Relaxed structures from a DFT study of interstitial H in amorphous In-Ga-Zn oxide (In:Ga:Zn = 1:4:1)

They can include metastable forms and reference structures, such as a clean host or a free molecule. Learned potentials proposed many of the starting structures, and made any amorphous part.

A periodic cell (Ga48HIn12O102Zn12, charge -1), relaxed in r2SCAN:
175
Lattice="12.9088 0 0 0 12.9088 0 0 0 12.9088" pbc="T T T"
In 3.085 10.199 0.014
In 1.346 0.107 0.228
O 8.09 1.363 0.198
O 10.662 9.424 0.276
Ga 7.298 4.157 0.534
O 6.766 5.993 0.551
O 5.024 10.879 0.585
O 12.548 1.226 0.666
O 0.148 3.644 0.935
Ga 6.369 9.621 1.033
O 0.041 11.43 1.022
Ga 0.744 5.384 1.093
Ga 4.62 12.594 1.14
Zn 11.104 12.901 1.081
Ga 8.805 6.706 1.21
O 7.865 10.764 1.184
O 10.164 2.038 1.256
O 4.171 6.673 1.415
In 11.859 8.036 1.446
O 3.864 2.971 1.51
O 2.823 12.32 1.46
O 8.856 4.883 1.581
O 6.959 2.938 1.904
O 2.378 9.602 1.881
Ga 11.78 2.684 1.984
O 7.616 7.906 2.019
Ga 8.494 1.797 2.123
O 0.517 6.873 2.13
Ga 5.933 6.969 2.087
O 10.192 7.227 2.351
O 5.347 8.822 2.433
H 10.758 12.132 2.421
Ga 0.842 10.544 2.456
O 4.895 0.475 2.759
Ga 2.539 3.138 2.775
O 1.704 4.745 2.803
O 11.4 4.214 3.03
Zn 3.514 5.725 3.032
Ga 8.28 11.254 2.999
O 8.699 0.181 3.127
In 5.379 2.54 3.109
Ga 3.592 8.966 3.071
O 12.702 9.18 3.088
Ga 9.585 4.509 3.251
O 1.839 1.583 3.389
O 11.865 1.454 3.493
Zn 2.906 12.827 3.496
O 5.533 5.997 3.583
O 8.974 2.807 3.681
O 2.819 7.421 3.794
Ga 0.808 7.739 3.832
O 1.374 11.594 3.848
Ga 10.562 0.153 3.943
In 8.977 7.992 3.922
O 9.377 10.093 3.867
O 6.711 11.117 3.927
O 3.906 3.754 4.037
Zn 0.034 4.743 4.114
O 8.879 5.781 4.419
Zn 5.768 12.653 4.386
Zn 5.999 9.445 4.538
O 4.089 10.053 4.458
Ga 0.422 1.603 4.593
O 11.512 11.65 4.678
O 6.264 1.593 4.83
O 12.707 6.492 4.802
O 7.163 7.992 5.03
O 0.477 3.269 5.331
Ga 6.002 6.545 5.296
O 3.975 12.754 5.321
In 8.209 1.937 5.445
Ga 0.376 11.437 5.424
O 10.418 8.348 5.487
O 1.385 8.552 5.464
Ga 10.62 10.201 5.474
O 9.852 0.688 5.63
Ga 2.903 7.497 5.818
Ga 3.874 4.338 5.85
Ga 3.545 11.027 5.929
O 0.543 0.372 5.963
O 4.736 7.723 5.995
Ga 11.615 7.13 6.097
O 5.582 4.933 6.205
Ga 8.858 5.387 6.211
O 2.609 5.664 6.17
O 8.219 3.687 6.498
O 12.358 10.207 6.538
Zn 4.416 1.321 6.577
O 1.874 10.995 6.623
O 3.096 2.893 6.668
O 10.559 5.736 6.721
O 9.503 10.943 6.816
Ga 1.337 3.395 6.968
Ga 1.002 9.377 7.248
O 4.77 10.411 7.167
Ga 9.987 12.69 7.298
O 7.586 6.063 7.411
O 5.789 2.423 7.551
Ga 6.691 4.093 7.626
O 12.437 7.585 7.747
O 2.411 8.077 7.671
Zn 5.294 8.562 7.665
Ga 0.423 0.37 7.805
O 0.316 4.679 7.794
O 8.632 0.927 8.02
Zn 11.301 4.721 8.12
O 11.584 0.019 8.238
In 1.446 6.315 8.177
O 0.874 2.124 8.273
O 4.455 0.257 8.371
In 8.62 10.074 8.527
O 10.954 2.914 8.597
O 9.447 8.095 8.723
Ga 5.045 11.465 8.66
O 6.948 8.75 8.808
O 6.901 11.447 8.847
Ga 7.846 7.113 8.89
Ga 9.258 2.369 9.024
O 8.099 3.737 9.123
O 4.623 7.468 9.138
Ga 11.134 7.471 9.076
Ga 5.211 1.79 9.175
O 1.349 9.762 9.21
O 1.541 12.705 9.153
O 5.729 4.493 9.259
O 2.803 5.091 9.263
O 9.467 11.758 9.434
Ga 12.509 2.679 9.529
Ga 4.454 5.722 9.626
Ga 7.897 12.812 9.639
O 10.902 5.766 9.722
In 3.059 8.687 9.789
O 4.551 10.302 10.035
Zn 2.234 1.319 10.133
O 6.698 1.318 10.197
Ga 1.15 11.259 10.189
O 3.859 2.324 10.285
O 1.22 7.038 10.264
In 11.031 12.746 10.417
O 7.383 6.253 10.49
O 9.442 1.365 10.618
Ga 7.112 4.252 10.592
Zn 6.367 9.754 10.613
O 11.426 8.341 10.678
O 12.523 1.283 10.752
O 0.38 3.789 10.753
Zn 1.684 5.119 10.837
O 12.372 11.216 10.919
O 8.584 9.713 11.217
O 4.685 6.077 11.486
Ga 0.075 7.645 11.53
O 7.387 12.087 11.483
In 10.6 5.248 11.72
Ga 9.886 8.555 11.728
O 2.134 11.584 11.728
O 8.552 4.019 11.95
Ga 6.328 6.879 11.873
O 3.13 8.412 11.917
Ga 6.732 0.846 12.009
O 11.072 3.277 11.97
O 1.965 1.849 12.114
O 6.051 3.559 12.062
Ga 0.006 2.611 12.218
Ga 9.509 2.335 12.272
O 6.242 8.661 12.309
In 4.05 2.682 12.355
O 9.403 6.904 12.372
Ga 8.698 11.182 12.413
O 10.338 12.031 12.428
Ga 12.093 10.462 12.562
O 5.049 0.817 12.689
O 2.106 5.485 12.704
O 12.25 6.308 12.676
Ga 3.428 6.755 12.685
O 0.356 8.98 12.744

A periodic cell (Ga48HIn12O102Zn12, charge -1), relaxed in HSE06:
175
Lattice="12.9088 0 0 0 12.9088 0 0 0 12.9088" pbc="T T T"
In 1.343 0.103 0.216
O 8.099 1.382 0.192
O 10.673 9.413 0.286
Ga 7.301 4.154 0.527
O 6.757 5.982 0.556
O 5.001 10.889 0.577
O 12.565 1.229 0.669
O 0.147 3.646 0.932
Ga 6.346 9.64 1.016
O 0.055 11.425 1.007
Zn 11.109 0 1.073
Ga 0.738 5.386 1.087
Ga 4.604 12.6 1.143
O 10.179 2.034 1.243
Ga 8.816 6.699 1.227
O 7.856 10.751 1.191
O 4.172 6.714 1.394
O 3.87 2.962 1.501
In 11.86 8.037 1.46
O 2.812 12.347 1.455
O 8.86 4.882 1.581
O 6.969 2.938 1.899
O 2.401 9.629 1.869
Ga 11.785 2.685 1.983
O 7.622 7.87 2.045
Ga 8.508 1.798 2.107
O 0.486 6.848 2.149
Ga 5.935 6.974 2.081
O 10.195 7.237 2.362
O 5.36 8.836 2.427
Ga 0.857 10.551 2.442
H 10.8 12.121 2.43
O 4.881 0.472 2.762
Ga 2.563 3.139 2.782
O 1.727 4.742 2.791
O 11.408 4.211 3.028
Zn 3.497 5.757 3.001
Ga 8.285 11.25 3
O 8.731 0.173 3.093
In 5.391 2.527 3.09
Ga 3.601 8.976 3.063
O 12.728 9.181 3.071
Ga 9.598 4.517 3.244
O 1.84 1.603 3.408
O 11.869 1.459 3.494
Zn 2.895 12.842 3.498
O 5.497 6.012 3.571
O 8.997 2.811 3.656
O 2.807 7.445 3.778
Ga 0.806 7.744 3.838
O 1.367 11.597 3.842
Ga 10.569 0.155 3.937
In 8.975 7.985 3.93
O 9.369 10.085 3.876
O 6.73 11.136 3.944
O 3.931 3.72 4.036
Zn 0.039 4.759 4.109
O 8.891 5.77 4.426
Zn 5.767 12.668 4.394
Zn 6.016 9.455 4.517
O 4.1 10.055 4.451
Ga 0.419 1.614 4.599
O 11.499 11.657 4.697
O 6.312 1.599 4.78
O 12.706 6.503 4.813
O 7.153 7.977 5.02
O 0.464 3.277 5.333
Ga 5.977 6.547 5.279
O 3.981 12.757 5.335
In 8.224 1.969 5.402
Ga 0.375 11.44 5.417
O 10.416 8.347 5.486
O 1.393 8.548 5.465
Ga 10.618 10.197 5.478
O 9.834 0.698 5.617
Ga 3.877 4.332 5.835
Ga 2.897 7.486 5.817
Ga 3.555 11.024 5.92
O 0.531 0.374 5.964
O 4.725 7.72 5.994
O 2.619 5.658 6.147
Ga 11.603 7.123 6.105
O 5.581 4.936 6.196
Ga 8.855 5.378 6.217
O 8.205 3.681 6.495
O 12.369 10.204 6.526
Zn 4.345 1.314 6.625
O 1.882 10.994 6.601
O 3.073 2.906 6.664
O 10.554 5.725 6.722
O 9.513 10.947 6.827
Ga 1.319 3.41 6.967
Ga 1.016 9.385 7.231
O 4.772 10.413 7.165
Ga 9.986 12.702 7.272
O 7.601 6.05 7.426
O 5.757 2.426 7.561
Ga 6.677 4.086 7.625
O 2.396 8.07 7.671
Zn 5.297 8.561 7.658
Ga 0.399 0.383 7.803
O 0.321 4.705 7.789
O 12.416 7.581 7.752
O 8.651 0.894 8.055
Zn 11.309 4.731 8.133
O 11.565 0.018 8.236
In 1.437 6.33 8.196
O 0.836 2.135 8.259
O 4.457 0.244 8.393
In 8.625 10.071 8.518
O 10.938 2.93 8.624
O 9.445 8.102 8.727
Ga 5.062 11.456 8.656
O 6.958 8.746 8.8
O 6.912 11.436 8.845
Ga 7.851 7.111 8.892
Ga 9.252 2.353 9.041
O 8.07 3.699 9.127
O 4.607 7.483 9.132
Ga 11.129 7.479 9.087
Ga 5.228 1.769 9.187
O 1.376 9.783 9.195
O 1.517 12.723 9.153
O 5.734 4.527 9.252
O 2.799 5.12 9.274
Ga 12.487 2.655 9.544
O 9.464 11.71 9.488
Ga 4.451 5.74 9.625
O 10.895 5.776 9.735
Ga 7.912 12.784 9.652
In 3.067 8.71 9.778
O 4.563 10.3 10.028
Zn 2.241 1.321 10.145
O 6.706 1.285 10.203
Ga 1.146 11.267 10.182
O 3.882 2.308 10.3
O 1.182 7.036 10.262
In 11.025 12.721 10.42
O 7.385 6.26 10.498
O 9.456 1.356 10.631
Ga 7.108 4.263 10.588
Zn 6.371 9.726 10.606
O 0.403 3.751 10.748
O 11.413 8.339 10.692
O 12.497 1.267 10.764
Zn 1.659 5.126 10.838
O 12.376 11.204 10.919
O 8.569 9.684 11.26
O 4.682 6.1 11.48
Ga 0.057 7.638 11.541
O 7.403 12.078 11.499
In 10.595 5.254 11.722
O 2.13 11.581 11.722
Ga 9.886 8.544 11.751
O 8.554 4.021 11.946
Ga 6.33 6.87 11.887
O 3.115 8.429 11.896
Ga 6.753 0.83 12.013
O 11.077 3.293 11.967
O 1.976 1.834 12.114
O 6.051 3.573 12.054
Ga 0.006 2.607 12.223
Ga 9.519 2.346 12.264
O 6.226 8.652 12.319
In 4.072 2.659 12.358
O 9.408 6.895 12.391
Ga 8.706 11.163 12.421
O 10.345 12.008 12.437
Ga 12.097 10.452 12.564
O 5.079 0.818 12.707
O 2.091 5.524 12.701
O 12.239 6.301 12.678
Ga 3.423 6.777 12.669
O 0.345 8.963 12.755
In 3.081 10.202 12.906

A periodic cell (Ga48HIn12O102Zn12, charge +1), relaxed in r2SCAN:
175
Lattice="12.9088 0 0 0 12.9088 0 0 0 12.9088" pbc="T T T"
In 1.305 0.145 0.236
O 8.102 1.474 0.213
O 10.788 9.355 0.348
O 4.848 10.834 0.472
Ga 7.33 4.05 0.605
O 6.822 5.885 0.642
O 12.554 1.296 0.685
O 0.202 3.721 0.933
Ga 6.239 9.698 0.892
Zn 10.999 0.147 1.072
Ga 0.865 5.434 1.11
O 7.822 10.693 1.131
O 12.8 11.518 1.148
Ga 4.536 12.553 1.065
O 10.219 2.078 1.23
Ga 8.917 6.525 1.311
O 4.234 6.753 1.448
O 3.897 2.948 1.532
In 11.884 7.986 1.517
O 2.748 12.341 1.48
O 8.925 4.695 1.664
O 2.399 9.624 1.924
Ga 11.86 2.718 1.957
Ga 8.538 1.73 2.076
O 7.024 2.898 2.067
O 0.66 6.959 2.105
Ga 6.02 6.955 2.143
O 7.748 7.694 2.16
O 10.309 7.074 2.427
O 5.471 8.859 2.402
Ga 0.861 10.558 2.447
O 4.937 0.379 2.699
O 9.247 12.855 2.68
Ga 2.584 3.158 2.801
O 1.767 4.78 2.828
Ga 8.408 11.139 2.919
Zn 3.548 5.771 3.048
Ga 3.691 8.968 3.032
In 5.375 2.432 3.141
O 11.439 4.115 3.127
O 12.706 9.214 3.113
O 11.873 1.37 3.438
O 1.836 1.597 3.359
Ga 9.605 4.265 3.353
Zn 2.893 12.834 3.469
O 5.499 6.024 3.633
H 11.317 11.357 3.649
O 9.155 2.417 3.759
O 2.866 7.477 3.815
Ga 0.858 7.773 3.837
O 9.488 9.98 3.814
O 1.309 11.644 3.837
In 9.025 7.859 3.949
O 6.904 11.151 3.952
O 3.95 3.69 4.078
Ga 10.263 0.751 4.156
Zn 0.08 4.738 4.157
Zn 5.691 12.507 4.345
O 8.894 5.611 4.428
O 4.197 10.06 4.426
Zn 6.128 9.464 4.5
O 11.301 11.787 4.518
Ga 0.43 1.565 4.557
O 12.731 6.508 4.765
O 6.145 1.441 4.923
O 7.2 7.968 5.058
O 0.512 3.222 5.323
Ga 6.014 6.555 5.333
O 3.902 12.702 5.269
Ga 0.412 11.444 5.42
O 10.381 8.295 5.544
O 1.385 8.547 5.491
Ga 10.51 10.164 5.538
O 9.557 0.605 5.816
Ga 2.926 7.505 5.816
Ga 3.911 4.341 5.86
Ga 3.538 10.971 5.909
O 0.419 0.351 5.96
Ga 11.64 7.112 6.081
O 4.745 7.713 6.05
In 7.779 1.733 6.151
Ga 8.914 5.337 6.233
O 2.627 5.663 6.153
O 5.598 4.958 6.26
O 12.286 10.258 6.386
Zn 4.413 1.293 6.506
O 8.227 3.675 6.526
O 1.854 10.951 6.606
O 3.161 2.893 6.714
O 10.619 5.705 6.711
O 9.481 10.859 6.938
Ga 1.377 3.364 6.954
O 4.792 10.427 7.141
Ga 0.92 9.346 7.23
O 7.649 6.054 7.438
O 5.971 2.409 7.519
Ga 9.911 12.594 7.486
Ga 6.743 4.199 7.677
O 12.47 7.662 7.712
O 2.421 8.083 7.682
Zn 5.289 8.584 7.667
Ga 0.382 0.381 7.815
O 0.363 4.668 7.77
O 8.571 1 8.11
Zn 11.35 4.733 8.137
In 1.492 6.29 8.14
O 11.56 0.029 8.287
O 4.491 0.302 8.306
O 0.886 2.119 8.26
O 10.992 2.929 8.615
Ga 5.033 11.484 8.643
O 9.477 8.113 8.778
O 6.936 8.7 8.846
In 8.572 10.073 8.776
O 6.882 11.507 8.806
Ga 7.918 7.095 8.92
Ga 5.221 1.833 9.136
Ga 9.307 2.424 9.104
Ga 11.193 7.542 9.089
O 1.53 12.701 9.132
O 8.155 3.793 9.162
O 1.17 9.777 9.17
O 5.744 4.482 9.293
O 2.88 5.184 9.285
O 4.668 7.59 9.309
O 9.441 11.881 9.422
Ga 12.559 2.712 9.534
Ga 4.532 5.784 9.69
O 10.996 5.821 9.706
In 2.876 8.671 9.745
Ga 7.802 12.84 9.697
O 4.343 10.32 9.938
Zn 2.263 1.292 10.121
O 6.689 1.403 10.204
O 1.242 7.097 10.246
Ga 1.072 11.281 10.174
O 3.863 2.332 10.26
O 7.435 6.222 10.51
Zn 5.776 9.153 10.47
In 11.021 12.819 10.481
Ga 7.142 4.217 10.637
O 9.497 1.438 10.687
O 0.427 3.853 10.735
O 11.473 8.362 10.722
O 12.55 1.335 10.781
Zn 1.732 5.182 10.841
O 12.311 11.272 10.948
O 8.762 9.752 11.187
O 4.807 6.005 11.55
Ga 0.159 7.774 11.548
O 7.435 12.238 11.521
In 10.737 5.342 11.706
O 2.057 11.64 11.718
Ga 9.947 8.54 11.806
O 3.236 8.372 11.865
Ga 6.713 0.996 12.034
O 11.134 3.376 11.991
O 8.56 4.059 11.99
Ga 6.47 6.77 11.974
O 1.971 1.877 12.114
O 6.098 3.433 12.112
Ga 0.067 2.686 12.211
Ga 9.56 2.451 12.289
O 6.29 8.577 12.279
In 4.027 2.682 12.357
Ga 8.655 11.189 12.379
O 9.458 6.878 12.455
O 10.335 11.984 12.545
O 0.561 9.204 12.635
Ga 12.074 10.539 12.613
O 5.02 0.814 12.673
O 2.204 5.486 12.706
O 12.361 6.431 12.697
Ga 3.541 6.745 12.694
In 2.838 10.112 12.863

A periodic cell (Ga48HIn12O102Zn12, charge +1), relaxed in HSE06:
175
Lattice="12.9088 0 0 0 12.9088 0 0 0 12.9088" pbc="T T T"
In 1.313 0.15 0.232
O 8.104 1.477 0.206
O 10.837 9.338 0.344
O 4.835 10.839 0.477
Ga 7.316 4.048 0.601
O 6.823 5.89 0.641
O 12.574 1.302 0.696
O 0.187 3.731 0.928
Ga 6.229 9.706 0.884
Zn 11.014 0.152 1.048
Ga 0.875 5.428 1.109
O 7.821 10.684 1.137
O 12.822 11.516 1.129
Ga 4.531 12.553 1.08
O 10.226 2.066 1.216
Ga 8.907 6.515 1.315
O 4.236 6.775 1.426
O 3.904 2.926 1.534
In 11.871 7.962 1.535
O 2.747 12.377 1.485
O 8.91 4.692 1.673
O 2.411 9.651 1.906
Ga 11.853 2.718 1.957
Ga 8.544 1.733 2.064
O 7.02 2.884 2.055
O 0.632 6.931 2.121
Ga 6.013 6.959 2.139
O 7.743 7.676 2.172
O 10.29 7.078 2.432
O 5.468 8.864 2.393
Ga 0.865 10.561 2.437
O 4.941 0.377 2.708
O 9.225 12.862 2.692
Ga 2.61 3.149 2.816
O 1.792 4.769 2.816
Ga 8.404 11.14 2.926
Zn 3.527 5.804 3.018
Ga 3.688 8.984 3.021
In 5.391 2.416 3.144
O 11.436 4.113 3.122
O 12.722 9.205 3.089
O 1.828 1.611 3.384
Ga 9.604 4.269 3.351
O 11.859 1.377 3.45
Zn 2.878 12.845 3.478
O 5.467 6.03 3.62
O 9.162 2.425 3.737
H 11.297 11.357 3.659
O 2.85 7.501 3.8
Ga 0.848 7.773 3.841
O 9.482 9.976 3.815
O 1.295 11.641 3.833
In 9.017 7.857 3.954
O 6.907 11.149 3.96
O 3.973 3.646 4.09
Ga 10.24 0.77 4.155
Zn 0.07 4.742 4.158
O 8.905 5.603 4.441
O 4.194 10.059 4.421
Zn 5.697 12.512 4.352
Zn 6.128 9.465 4.491
O 11.286 11.782 4.524
Ga 0.415 1.572 4.565
O 12.722 6.512 4.77
O 6.167 1.437 4.929
O 7.189 7.95 5.046
O 0.499 3.225 5.33
Ga 5.992 6.552 5.315
O 3.902 12.7 5.273
Ga 0.413 11.444 5.42
O 10.379 8.296 5.535
O 1.381 8.533 5.494
Ga 10.509 10.162 5.536
O 9.539 0.618 5.818
Ga 2.922 7.501 5.808
Ga 3.915 4.335 5.853
Ga 3.542 10.969 5.903
O 0.414 0.349 5.963
O 4.736 7.711 6.043
O 2.642 5.663 6.139
Ga 11.63 7.111 6.086
In 7.765 1.733 6.182
Ga 8.913 5.326 6.242
O 5.599 4.962 6.255
O 12.29 10.256 6.377
Zn 4.39 1.291 6.521
O 8.214 3.67 6.533
O 1.858 10.939 6.588
O 3.146 2.901 6.713
O 10.613 5.707 6.72
O 9.486 10.861 6.939
Ga 1.365 3.37 6.956
O 4.798 10.428 7.129
Ga 0.92 9.344 7.222
O 5.963 2.411 7.535
O 7.663 6.042 7.457
Ga 9.905 12.598 7.479
Ga 6.737 4.204 7.684
O 12.458 7.67 7.71
O 2.412 8.078 7.679
Zn 5.29 8.584 7.659
Ga 0.363 0.397 7.815
O 0.376 4.692 7.762
O 8.572 0.991 8.119
Zn 11.367 4.745 8.146
In 1.508 6.293 8.144
O 11.544 0.042 8.287
O 4.505 0.289 8.308
O 0.851 2.132 8.256
O 10.978 2.95 8.643
Ga 5.045 11.473 8.632
O 9.479 8.117 8.784
O 6.945 8.697 8.841
In 8.577 10.066 8.763
O 6.891 11.492 8.804
Ga 7.923 7.095 8.926
Ga 5.235 1.806 9.148
Ga 9.3 2.417 9.117
Ga 11.195 7.551 9.09
O 1.51 12.719 9.131
O 8.129 3.764 9.177
O 1.192 9.794 9.159
O 5.75 4.517 9.292
O 2.882 5.198 9.295
O 4.658 7.601 9.297
O 9.443 11.865 9.422
Ga 12.538 2.696 9.552
Ga 4.531 5.8 9.69
O 11.007 5.835 9.716
In 2.876 8.679 9.733
Ga 7.809 12.816 9.7
O 4.345 10.319 9.919
Zn 2.269 1.291 10.136
O 6.692 1.364 10.218
O 1.242 7.104 10.237
Ga 1.074 11.29 10.168
O 3.887 2.306 10.276
O 7.444 6.233 10.521
Zn 5.771 9.147 10.46
In 11.014 12.803 10.481
Ga 7.133 4.231 10.644
O 9.509 1.431 10.692
O 0.43 3.834 10.737
O 11.482 8.364 10.72
O 12.527 1.328 10.797
Zn 1.717 5.184 10.838
O 12.316 11.275 10.942
O 8.782 9.732 11.208
O 4.809 6.037 11.541
Ga 0.169 7.781 11.543
O 7.457 12.208 11.524
In 10.769 5.354 11.707
O 2.057 11.649 11.714
O 3.243 8.389 11.846
Ga 9.97 8.528 11.818
Ga 6.734 0.946 12.04
O 11.127 3.392 11.993
O 8.543 4.051 11.997
Ga 6.472 6.777 11.979
O 1.979 1.873 12.116
O 6.076 3.47 12.111
Ga 0.064 2.685 12.218
Ga 9.556 2.462 12.281
O 6.288 8.583 12.278
In 4.051 2.652 12.367
Ga 8.673 11.164 12.389
O 9.486 6.868 12.471
O 10.342 11.97 12.546
O 0.603 9.219 12.593
Ga 12.108 10.527 12.602
O 5.049 0.803 12.692
O 2.196 5.52 12.7
O 12.37 6.448 12.692
Ga 3.54 6.766 12.677
In 2.834 10.115 12.843

A periodic cell (Ga48HIn12O102Zn12, charge +1), relaxed in r2SCAN:
175
Lattice="12.9088 0 0 0 12.9088 0 0 0 12.9088" pbc="T T T"
In 1.275 0.15 0.205
O 8.129 1.39 0.227
O 10.745 9.363 0.326
O 4.821 10.839 0.509
Ga 7.319 4.082 0.587
O 6.825 5.919 0.624
O 12.518 1.292 0.698
Ga 6.226 9.703 0.896
Zn 10.935 0.163 1.05
O 0.167 3.72 0.961
Ga 0.876 5.416 1.146
O 7.813 10.694 1.098
O 12.806 11.527 1.124
Ga 4.48 12.554 1.099
O 10.193 2.103 1.259
Ga 8.904 6.572 1.295
In 11.873 7.926 1.375
O 3.874 2.974 1.541
O 4.244 6.699 1.46
O 2.675 12.283 1.49
O 8.907 4.747 1.648
Ga 11.834 2.69 1.992
O 6.995 2.875 1.978
O 2.353 9.567 1.952
Ga 8.558 1.755 2.128
O 0.65 7.001 2.103
Ga 6.027 6.964 2.142
O 7.745 7.736 2.151
O 10.318 7.108 2.406
O 5.447 8.851 2.394
Ga 0.963 10.719 2.417
O 4.824 0.403 2.74
O 9.328 12.816 2.686
Ga 2.563 3.171 2.813
O 1.735 4.792 2.846
Ga 8.41 11.115 2.877
O 12.687 9.286 3.023
In 5.375 2.469 3.123
O 11.404 4.095 3.146
Zn 3.619 5.719 3.08
Ga 3.684 8.969 3.062
Ga 9.571 4.338 3.339
O 1.844 1.612 3.399
O 11.894 1.303 3.451
H 11.952 9.723 3.495
Zn 2.928 12.875 3.542
O 5.568 6.022 3.643
O 9.005 2.581 3.776
O 2.905 7.432 3.818
Ga 0.921 7.663 3.844
O 9.457 9.98 3.819
O 6.878 11.177 3.872
O 1.402 11.632 3.905
In 9.021 7.885 3.951
Ga 10.6 0.148 4.132
O 3.942 3.749 4.065
Zn 0.031 4.695 4.178
O 8.893 5.679 4.442
O 4.204 10.072 4.436
Zn 5.742 12.574 4.359
Zn 6.142 9.495 4.491
O 11.519 11.503 4.526
Ga 0.429 1.562 4.587
O 6.301 1.493 4.798
O 12.733 6.474 4.767
O 7.201 8.003 5.072
O 3.985 12.737 5.343
O 0.456 3.211 5.354
Ga 6.036 6.563 5.357
O 1.38 8.551 5.433
O 10.487 8.322 5.465
Ga 0.382 11.426 5.452
Ga 10.565 10.179 5.581
O 9.75 0.526 5.7
In 8.142 1.862 5.654
Ga 2.932 7.512 5.83
Ga 3.892 4.34 5.883
Ga 3.561 10.993 5.924
O 0.442 0.347 5.983
Ga 11.661 7.101 6.094
O 4.749 7.712 6.055
Ga 8.887 5.365 6.246
O 2.616 5.677 6.171
O 5.587 4.948 6.254
O 8.226 3.682 6.534
O 12.329 10.233 6.547
Zn 4.401 1.296 6.611
O 1.88 10.946 6.609
O 3.1 2.889 6.68
O 10.596 5.726 6.72
O 9.477 10.86 6.93
Ga 1.339 3.358 6.976
O 4.785 10.425 7.171
Ga 0.953 9.364 7.265
O 7.608 6.07 7.416
O 5.799 2.426 7.547
Ga 9.905 12.608 7.459
Ga 6.696 4.11 7.655
O 12.476 7.608 7.731
O 2.404 8.092 7.666
Zn 5.291 8.588 7.67
Ga 0.37 0.382 7.833
O 0.339 4.67 7.781
O 8.583 1.007 7.99
Zn 11.328 4.728 8.134
In 1.482 6.288 8.145
O 11.547 0.034 8.29
O 0.875 2.119 8.3
O 4.421 0.287 8.413
O 10.976 2.928 8.613
O 9.463 8.107 8.749
Ga 5.016 11.485 8.675
O 6.931 8.704 8.847
In 8.564 10.08 8.76
O 6.867 11.506 8.799
Ga 7.899 7.088 8.907
Ga 9.273 2.401 9.03
O 8.118 3.768 9.137
Ga 11.168 7.516 9.073
Ga 5.184 1.838 9.184
O 1.199 9.757 9.211
O 1.512 12.697 9.151
O 5.74 4.5 9.293
O 2.862 5.166 9.284
O 4.656 7.579 9.293
O 9.42 11.891 9.406
Ga 12.525 2.709 9.559
Ga 7.79 12.865 9.647
Ga 4.514 5.777 9.681
O 10.954 5.805 9.711
In 2.9 8.661 9.768
O 4.349 10.312 9.976
Zn 2.245 1.304 10.119
O 6.676 1.404 10.219
O 1.257 7.08 10.248
Ga 1.067 11.273 10.185
O 3.83 2.359 10.3
O 7.439 6.228 10.509
Zn 5.827 9.199 10.471
In 11.004 12.815 10.461
O 9.464 1.434 10.644
Ga 7.128 4.215 10.62
O 11.467 8.355 10.696
O 12.531 1.327 10.8
O 0.388 3.86 10.759
Zn 1.728 5.157 10.849
O 12.301 11.266 10.946
O 8.742 9.746 11.149
O 4.785 6.015 11.542
Ga 0.153 7.764 11.514
O 7.405 12.209 11.482
In 10.703 5.309 11.703
O 2.044 11.613 11.733
Ga 9.934 8.543 11.765
O 3.199 8.355 11.902
O 11.101 3.345 11.997
O 8.549 4.046 11.979
Ga 6.445 6.783 11.952
Ga 6.715 0.949 12.05
O 1.949 1.886 12.134
O 6.083 3.46 12.106
Ga 0.035 2.688 12.235
Ga 9.521 2.42 12.271
O 6.276 8.59 12.278
Ga 8.639 11.186 12.342
In 4.028 2.688 12.377
O 9.472 6.887 12.444
O 10.321 11.977 12.522
Ga 12.047 10.542 12.611
O 5.019 0.814 12.719
O 2.19 5.471 12.723
O 12.356 6.412 12.68
Ga 3.531 6.726 12.716
O 0.495 9.159 12.67
In 2.833 10.101 12.889
